Relaxed structures: R3c LiTaO3(11-20) on R-3 ZnPdF6(11-20)

1 cell of LiTaO3(11-20) on 1 of ZnPdF6(11-20), with [1-10-1] along [1-10-1]; the film is strained by −0.8% and −4.9% in the plane and +1.5% along its normal. The learned potential PET-MAD placed the film on the substrate, for up to three pairs of terminations. DFT then relaxed up to 6 Å on each side of the interface, with the rest of the substrate held and the rest of the film rigid, and the same atoms of each slab alone.

The interface (48 F, 16 Li, 48 O, 8 Pd, 16 Ta and 8 Zn atoms), relaxed in r2SCAN+rVV10:
144
Lattice="5.3466 0 0 0.921 7.1694 0 0 0 53.76" pbc="T T F"
F 2.608 6.743 6.575
F 5.164 6.721 7.238
F 2.842 1.882 7.473
Pd 2.661 0.023 8.086
Zn 3.227 3.45 8.488
F 3.381 5.343 8.694
F 1.009 0.542 9.011
F 5.033 3.037 9.016
F 3.655 0.551 9.706
F 0.797 5.3 9.889
F 2.166 2.975 10.011
Zn 5.337 0.019 10.609
Pd 0.482 3.586 10.7
F 4.128 4.151 11.384
F 5.521 1.85 11.453
F 2.617 6.602 11.52
F 2.901 1.754 12.32
F 1.373 4.157 12.287
F 5.247 6.62 12.256
Pd 2.673 0 13.08
Zn 3.134 3.585 13.08
F 3.358 5.423 13.847
F 1.015 0.557 13.876
F 4.847 3.011 13.949
F 3.634 0.573 14.643
F 2.119 3.027 14.716
F 0.697 5.331 14.745
Zn 0 0 15.512
Pd 0.46 3.585 15.512
F 5.571 1.838 16.279
F 4.149 4.142 16.308
F 2.634 6.596 16.381
F 1.421 4.158 17.075
F 5.253 6.612 17.148
F 2.909 1.746 17.177
Pd 2.673 0 17.944
Zn 3.134 3.585 17.944
F 1.015 0.557 18.74
F 3.358 5.423 18.712
F 4.847 3.011 18.813
F 3.634 0.573 19.507
F 2.119 3.027 19.581
F 0.697 5.331 19.609
Zn 0 0 20.376
Pd 0.46 3.585 20.376
F 5.552 1.842 21.139
F 4.154 4.144 21.169
F 2.59 6.582 21.288
F 1.437 4.143 21.931
F 5.205 6.652 22.014
F 2.833 1.721 22.088
Zn 3.176 3.56 22.793
Pd 3.552 7.142 22.857
F 3.39 5.382 23.603
F 4.904 2.974 23.657
F 0.991 0.447 23.763
F 3.565 0.529 24.429
F 2.205 2.974 24.414
F 0.772 5.288 24.446
Pd 0.555 3.534 25.207
Zn 6.159 7.076 25.331
F 0.393 1.803 26.031
F 4.272 4.122 26.063
F 1.479 4.047 26.815
O 5.478 6.889 27.041
O 2.983 5.893 27.348
O 3.067 2.059 27.427
Li 1.09 2.301 27.914
Ta 3.101 0.297 28.134
Ta 3.462 4.086 28.06
Li 1.421 6.357 28.186
O 5.072 3.281 28.762
O 1.351 0.767 28.975
O 4.298 5.446 29.284
O 2.26 3.638 29.414
O 3.971 0.876 29.739
O 1.314 5.895 30.017
Ta 5.763 4.26 30.362
Ta 0.251 0.58 30.717
Li 2.669 2.121 30.676
Li 3.078 5.528 30.798
O 0.625 2.402 31.154
O 2.006 0.124 31.583
O 4.526 4.614 31.713
O 1.855 4.58 32.169
O 4.701 0.107 32.342
O 3.311 2.308 32.542
Ta 2.845 0.492 33.232
Li 5.354 1.978 33.239
Ta 3.305 4.077 33.276
Li 5.813 5.562 33.271
O 3.772 5.892 33.967
O 5.122 3.671 34.17
O 1.364 1.067 34.266
O 4.038 1.068 34.837
O 2.449 3.671 34.933
O 1.099 5.892 35.135
Ta 0.632 4.077 35.825
Li 3.141 5.562 35.832
Ta 0.171 0.492 35.87
Li 2.679 1.978 35.864
O 0.638 2.308 36.561
O 1.989 0.086 36.763
O 4.498 4.652 36.859
O 1.825 4.653 37.43
O 4.662 0.086 37.526
O 3.311 2.308 37.729
Ta 2.845 0.492 38.419
Li 5.354 1.978 38.426
Ta 3.305 4.077 38.463
Li 5.813 5.562 38.457
O 3.772 5.892 39.154
O 5.122 3.671 39.357
O 1.364 1.067 39.453
O 4.038 1.068 40.024
O 2.449 3.671 40.12
O 1.099 5.892 40.322
Ta 0.632 4.077 41.012
Li 3.141 5.562 41.019
Ta 0.171 0.492 41.057
Li 2.679 1.978 41.051
O 0.638 2.308 41.747
O 1.998 0.104 41.947
O 4.498 4.626 42.07
O 4.651 0.031 42.691
O 1.775 4.667 42.651
O 3.315 2.346 42.933
Li 5.288 2.085 43.549
Li 5.627 5.447 43.477
Ta 2.945 0.489 43.611
Ta 3.164 4.073 43.756
O 3.658 5.907 44.374
O 1.3 1.132 44.473
O 5.067 3.78 44.558
O 4.096 0.996 45.125
O 2.339 3.605 45.377
Ta 0.544 0.665 46.127
O 1.208 5.912 46.225
Ta 5.731 4.104 46.267
Li 3.257 5.884 46.45
Li 3.223 2.094 46.466
O 2.146 0.544 46.981
O 5.519 2.331 47.034
O 4.333 4.678 47.195

The slab of R-3 ZnPdF6(11-20) alone (48 F, 8 Pd and 8 Zn atoms), relaxed in r2SCAN+rVV10:
64
Lattice="5.3466 0 0 0.921 7.1694 0 0 0 33.6" pbc="T T F"
F 2.608 6.743 6.646
F 5.164 6.721 7.308
F 2.842 1.882 7.544
Pd 2.661 0.023 8.157
Zn 3.227 3.45 8.559
F 3.381 5.343 8.765
F 1.009 0.542 9.082
F 5.033 3.037 9.087
F 3.655 0.551 9.776
F 0.797 5.3 9.96
F 2.166 2.975 10.082
Zn 5.337 0.019 10.68
Pd 0.482 3.586 10.77
F 5.521 1.85 11.524
F 4.128 4.151 11.455
F 2.617 6.602 11.591
F 5.247 6.62 12.326
F 2.901 1.754 12.391
F 1.373 4.157 12.358
Pd 2.673 0 13.151
Zn 3.134 3.585 13.151
F 1.015 0.557 13.947
F 3.358 5.423 13.918
F 4.847 3.011 14.02
F 3.634 0.573 14.714
F 2.119 3.027 14.787
F 0.697 5.331 14.816
Zn 0 0 15.583
Pd 0.46 3.585 15.583
F 5.571 1.838 16.35
F 4.149 4.142 16.379
F 2.634 6.596 16.452
F 1.421 4.158 17.146
F 2.909 1.746 17.248
F 5.253 6.612 17.219
Pd 2.673 0 18.015
Zn 3.134 3.585 18.015
F 1.015 0.557 18.811
F 3.358 5.423 18.782
F 4.847 3.011 18.884
F 3.634 0.573 19.578
F 2.119 3.027 19.651
F 0.697 5.331 19.68
Zn 0 0 20.447
Pd 0.46 3.585 20.447
F 5.581 1.832 21.2
F 2.675 6.597 21.243
F 4.159 4.128 21.269
F 1.444 4.148 21.997
F 2.941 1.735 22.072
F 5.26 6.606 22.122
Pd 2.649 0 22.824
Zn 3.149 3.557 22.94
F 0.972 0.596 23.531
F 3.283 5.455 23.623
F 4.845 3.038 23.795
F 3.459 0.554 24.487
F 2.134 3.027 24.521
F 0.706 5.42 24.832
Zn 5.251 0.135 25.063
Pd 0.477 3.57 25.427
F 0.279 1.715 26.056
F 4.229 4.062 26.248
F 1.427 4.024 26.955

The strained slab of R3c LiTaO3(11-20) alone (16 Li, 48 O and 16 Ta atoms), relaxed in r2SCAN+rVV10:
80
Lattice="5.3466 0 0 0.921 7.1694 0 0 0 33.6" pbc="T T F"
O 4.293 0.057 6.764
O 2.776 2.588 6.833
O 2.919 5.554 7.053
Li 0.943 2.167 7.263
Li 1.326 6.396 7.47
Ta 3.44 3.9 7.863
Ta 3.956 7.073 8.016
O 5.286 3.431 8.303
O 1.336 0.789 8.452
O 4.368 5.546 9.099
O 3.978 1.003 9.364
O 2.436 3.61 9.397
O 1.412 5.906 9.6
Ta 5.889 4.259 10.05
Ta 0.242 0.577 10.289
Li 2.686 2.031 10.405
Li 3.103 5.486 10.526
O 0.648 2.374 10.781
O 2.029 0.148 11.213
O 4.602 4.574 11.385
O 1.882 4.593 11.833
O 4.723 0.079 11.924
O 3.353 2.284 12.18
Ta 2.886 0.468 12.87
Li 5.395 1.954 12.877
Ta 3.346 4.053 12.915
Li 5.854 5.539 12.909
O 3.813 5.869 13.605
O 5.164 3.648 13.808
O 1.406 1.044 13.904
O 4.079 1.045 14.475
O 2.49 3.648 14.571
O 1.14 5.869 14.774
Ta 0.212 0.469 15.508
Li 2.72 1.954 15.502
Ta 0.673 4.053 15.464
Li 3.182 5.539 15.47
O 0.679 2.284 16.199
O 2.03 0.063 16.402
O 4.54 4.628 16.497
O 1.866 4.629 17.068
O 4.703 0.063 17.165
O 3.353 2.284 17.367
Ta 2.886 0.468 18.057
Li 5.395 1.954 18.064
Ta 3.346 4.053 18.101
Li 5.854 5.539 18.096
O 3.813 5.869 18.792
O 5.164 3.648 18.995
O 1.406 1.044 19.091
O 4.079 1.045 19.662
O 2.49 3.648 19.758
O 1.14 5.869 19.96
Ta 0.212 0.469 20.695
Li 2.72 1.954 20.689
Ta 0.673 4.053 20.651
Li 3.182 5.539 20.657
O 0.679 2.284 21.386
O 2.039 0.081 21.586
O 4.539 4.602 21.708
O 4.692 0.007 22.329
O 1.817 4.643 22.289
O 3.357 2.323 22.571
Li 5.668 5.424 23.115
Ta 2.986 0.466 23.25
Li 5.329 2.062 23.187
Ta 3.205 4.05 23.394
O 3.699 5.884 24.012
O 1.342 1.108 24.111
O 5.108 3.756 24.197
O 4.137 0.972 24.763
O 2.381 3.582 25.015
Ta 0.585 0.642 25.765
Ta 5.772 4.08 25.905
O 1.25 5.889 25.864
Li 3.264 2.07 26.104
Li 3.298 5.861 26.088
O 2.188 0.52 26.619
O 5.56 2.308 26.672
O 4.374 4.655 26.833

The interface (48 F, 16 Li, 48 O, 8 Pd, 16 Ta and 8 Zn atoms), relaxed in r2SCAN+rVV10:
144
Lattice="5.3466 0 0 0.921 7.1694 0 0 0 56" pbc="T T F"
F 2.608 6.743 7.551
F 5.164 6.721 8.214
F 2.842 1.882 8.449
Pd 2.661 0.023 9.062
Zn 3.227 3.45 9.464
F 3.381 5.343 9.67
F 1.009 0.542 9.987
F 5.033 3.037 9.992
F 3.655 0.551 10.682
F 0.797 5.3 10.865
F 2.166 2.975 10.988
Zn 5.337 0.019 11.585
Pd 0.482 3.586 11.676
F 5.521 1.85 12.429
F 4.128 4.151 12.361
F 2.617 6.602 12.497
F 5.247 6.62 13.232
F 2.901 1.754 13.296
F 1.373 4.157 13.263
Pd 2.673 0 14.056
Zn 3.134 3.585 14.056
F 3.358 5.423 14.823
F 1.015 0.557 14.852
F 4.847 3.011 14.925
F 3.634 0.573 15.619
F 2.119 3.027 15.692
F 0.697 5.331 15.721
Zn 0 0 16.488
Pd 0.46 3.585 16.488
F 5.571 1.838 17.255
F 4.149 4.142 17.284
F 2.634 6.596 17.357
F 1.421 4.158 18.051
F 5.253 6.612 18.125
F 2.909 1.746 18.153
Pd 2.673 0 18.92
Zn 3.134 3.585 18.92
F 1.015 0.557 19.716
F 3.358 5.423 19.688
F 4.847 3.011 19.789
F 3.634 0.573 20.483
F 2.119 3.027 20.557
F 0.697 5.331 20.585
Zn 0 0 21.352
Pd 0.46 3.585 21.352
F 5.576 1.841 22.115
F 4.146 4.132 22.141
F 2.595 6.653 22.322
F 1.42 4.17 22.904
F 5.242 6.612 22.971
F 2.926 1.734 23.117
Zn 3.099 3.579 23.777
Pd 3.644 7.153 23.872
F 4.883 2.995 24.539
F 3.401 5.382 24.552
F 1.126 0.516 24.826
F 3.772 0.433 25.401
F 2.041 3.045 25.431
F 0.767 5.341 25.36
Pd 5.692 3.66 26.127
Zn 1.289 6.972 26.503
F 4.039 4.402 26.772
F 5.179 1.981 27.021
O 2.74 6.236 27.617
F 0.925 4.442 27.812
O 2.315 1.979 27.944
O 5.271 7.003 28.082
Ta 4.105 5.472 28.638
Ta 3.799 1.677 28.848
Li 1.105 3.006 28.998
Li 1.588 6.794 29.126
O 4.24 3.557 29.188
O 0.364 1.379 29.845
O 2.973 5.827 30.075
O 5.566 5.736 30.343
O 3.053 1.24 30.526
O 1.74 3.478 30.787
Li 3.748 3.222 31.383
Ta 1.198 1.671 31.505
Ta 1.619 5.236 31.514
Li 4.206 6.678 31.453
O 2.086 7.067 32.195
O 3.457 4.832 32.444
O 5.052 2.267 32.495
O 2.378 2.243 33.093
O 0.785 4.843 33.17
O 4.785 7.076 33.381
Ta 3.858 1.676 34.116
Li 1.019 3.161 34.11
Ta 4.319 5.26 34.072
Li 1.481 6.746 34.078
O 4.325 3.491 34.807
O 0.329 1.27 35.009
O 2.839 5.835 35.105
O 5.512 5.836 35.676
O 3.002 1.27 35.773
O 1.652 3.491 35.975
Ta 1.185 1.675 36.665
Li 3.694 3.161 36.672
Ta 1.645 5.26 36.709
Li 4.153 6.746 36.703
O 2.112 7.076 37.4
O 3.463 4.854 37.603
O 5.051 2.251 37.699
O 2.378 2.252 38.27
O 0.79 4.855 38.366
O 4.785 7.076 38.568
Ta 3.858 1.676 39.303
Li 1.019 3.161 39.297
Ta 4.319 5.26 39.258
Li 1.481 6.746 39.265
O 4.325 3.491 39.993
O 0.329 1.27 40.196
O 2.839 5.835 40.292
O 5.512 5.836 40.863
O 3.002 1.27 40.959
O 1.652 3.491 41.162
Ta 1.185 1.675 41.852
Li 3.694 3.161 41.859
Ta 1.645 5.26 41.896
Li 4.153 6.746 41.89
O 2.112 7.076 42.587
O 3.463 4.851 42.794
O 5.065 2.256 42.901
O 2.381 2.284 43.472
O 0.781 4.861 43.525
O 4.75 7.094 43.776
Li 0.903 3.135 44.322
Ta 3.835 1.681 44.499
Ta 4.265 5.262 44.465
Li 1.482 6.668 44.495
O 4.425 3.492 45.212
O 0.395 1.307 45.386
O 2.828 5.699 45.54
O 5.575 5.904 45.928
O 3.034 1.349 46.162
Ta 1.104 1.613 47.085
Li 3.764 3.065 47.06
O 1.869 3.494 47.24
Ta 1.388 5.394 47.293
Li 4.314 6.826 47.296
O 2.397 7.013 47.824
O 4.98 2.015 47.998
O 5.404 5.498 48.452

The strained slab of R3c LiTaO3(11-20) alone (16 Li, 48 O and 16 Ta atoms), relaxed in r2SCAN+rVV10:
80
Lattice="5.3466 0 0 0.921 7.1694 0 0 0 34.56" pbc="T T F"
O 2.726 5.486 6.832
O 2.344 2.035 7.253
O 5.087 7.02 7.429
O 4.584 3.51 8.004
Ta 4.087 5.404 7.957
Li 1.636 6.785 7.981
Ta 3.815 1.631 8.156
Li 1.134 3.088 8.177
O 0.397 1.358 9.081
O 2.951 5.912 9.343
O 5.548 5.698 9.698
O 3.107 1.315 9.857
O 1.79 3.5 10.045
Ta 1.2 1.69 10.744
Li 4.207 6.682 10.749
Ta 1.633 5.271 10.789
Li 3.624 3.143 10.931
O 2.115 7.104 11.477
O 3.493 4.861 11.733
O 5.093 2.288 11.78
O 2.43 2.259 12.352
O 0.83 4.859 12.465
O 4.825 7.085 12.668
Ta 3.897 1.685 13.403
Li 1.058 3.171 13.397
Ta 4.358 5.269 13.359
Li 1.52 6.755 13.365
O 4.364 3.5 14.094
O 0.368 1.279 14.297
O 2.878 5.845 14.392
O 5.551 5.846 14.963
O 3.042 1.279 15.06
O 1.691 3.5 15.262
Ta 1.224 1.685 15.952
Li 3.733 3.17 15.959
Ta 1.684 5.27 15.996
Li 4.192 6.755 15.991
O 2.151 7.085 16.687
O 3.502 4.864 16.89
O 5.09 2.26 16.986
O 2.417 2.261 17.557
O 0.829 4.864 17.653
O 4.825 7.085 17.855
Ta 4.358 5.269 18.546
Ta 3.897 1.685 18.59
Li 1.058 3.171 18.584
Li 1.52 6.755 18.552
O 4.364 3.5 19.281
O 0.368 1.279 19.483
O 2.878 5.845 19.579
O 3.042 1.279 20.246
O 5.551 5.846 20.15
O 1.691 3.5 20.449
Ta 1.224 1.685 21.139
Li 3.733 3.17 21.146
Ta 1.684 5.27 21.183
Li 4.192 6.755 21.177
O 2.151 7.085 21.874
O 3.503 4.86 22.081
O 5.104 2.265 22.188
O 2.42 2.294 22.759
O 0.82 4.87 22.812
O 4.789 7.103 23.063
Li 0.942 3.144 23.61
Ta 3.874 1.69 23.786
Ta 4.304 5.271 23.752
Li 1.522 6.678 23.782
O 4.464 3.501 24.499
O 0.434 1.316 24.673
O 2.867 5.708 24.828
O 5.614 5.914 25.215
O 3.073 1.358 25.449
Li 3.803 3.074 26.347
Ta 1.143 1.622 26.372
O 1.908 3.503 26.527
Ta 1.427 5.403 26.58
Li 4.353 6.835 26.583
O 2.436 7.022 27.111
O 5.019 2.024 27.285
O 5.443 5.507 27.739
